Relaxed surfaces of Ba3In2O6 (I4/mmm)

Miller indices refer to the conventional cell with roughly a = 4.3 Å, c = 21.5 Å. A slab's termination, or an adsorbate's site, needn't be the most stable one. Unless it was free, the lattice is the bulk crystal's, which may come from another functional.

A (101) slab (9 Ba, 6 In and 18 O atoms), relaxed in r2SCAN:
33
Lattice="4.193 0 0 -2.0965 11.0191 0 0 0 27.4579" pbc="T T F"
O 0 2.276 7.822
In 2.097 2.741 8.1
O 2.097 4.634 8.853
Ba 2.097 7.159 9.069
O 0 8.99 9.196
Ba 2.097 10.987 9.455
O 2.097 1.602 9.879
Ba 0 3.956 10.449
O 0 6.44 10.984
In 0 8.517 11.27
O 2.097 8.897 11.315
O 0 1.315 11.91
In 2.097 1.722 12.033
O 2.097 3.764 12.504
Ba 2.097 6.346 13.023
O 0 8.457 13.42
Ba 2.097 10.221 13.729
O 2.097 0.966 14.038
Ba 0 3.078 14.435
O 0 5.66 14.954
In 0 7.701 15.425
O 2.097 8.109 15.548
O 0 0.526 16.143
In 2.097 0.907 16.188
O 2.097 2.983 16.474
Ba 2.097 5.468 17.009
O 0 7.821 17.579
Ba 2.097 9.456 18.003
O 2.097 0.433 18.261
Ba 0 2.265 18.389
O 0 4.789 18.605
In 0 6.683 19.358
O 2.097 7.147 19.636

A (101) slab (15 Ba, 10 In and 30 O atoms), relaxed in r2SCAN with the first 21 atoms held:
55
Lattice="4.193 0 0 -2.0965 11.0191 0 0 0 35.6907" pbc="T T F"
O 2.097 0.986 14.075
Ba 0 3.094 14.483
O 0 5.604 14.97
In 0 7.637 15.364
O 2.097 8.039 15.441
O 0 0.587 16.133
In 2.097 0.988 16.211
O 2.097 3.022 16.605
Ba 2.097 5.532 17.091
O 0 7.64 17.5
Ba 2.097 9.424 17.845
O 2.097 0.188 18.191
Ba 0 2.296 18.6
O 0 4.806 19.086
In 0 6.84 19.48
O 2.097 7.241 19.558
O 2.097 10.808 20.249
In 2.097 0.191 20.327
O 2.097 2.224 20.721
Ba 2.097 4.734 21.208
O 0 6.842 21.616
O 0 2.271 7.834
In 2.097 2.735 8.11
O 2.097 4.63 8.858
Ba 2.097 7.155 9.052
O 0 8.982 9.179
Ba 2.097 10.988 9.461
O 2.097 1.608 9.897
Ba 0 3.943 10.454
O 0 6.435 10.976
In 0 8.516 11.251
O 2.097 8.902 11.299
O 0 1.303 11.923
In 2.097 1.723 12.057
O 2.097 3.762 12.518
Ba 2.097 6.338 12.99
O 0 8.456 13.391
Ba 2.097 10.226 13.731
Ba 2.097 8.621 21.96
O 0 10.391 22.3
Ba 0 1.49 22.701
O 0 4.066 23.173
In 0 6.105 23.634
O 2.097 6.525 23.768
O 2.097 9.945 24.391
In 0 10.331 24.44
O 2.097 1.393 24.714
Ba 2.097 3.885 25.237
O 0 6.22 25.794
Ba 2.097 7.859 26.229
O 0 9.865 26.512
Ba 0 0.673 26.639
O 0 3.198 26.833
In 0 5.093 27.581
O 2.097 5.557 27.857
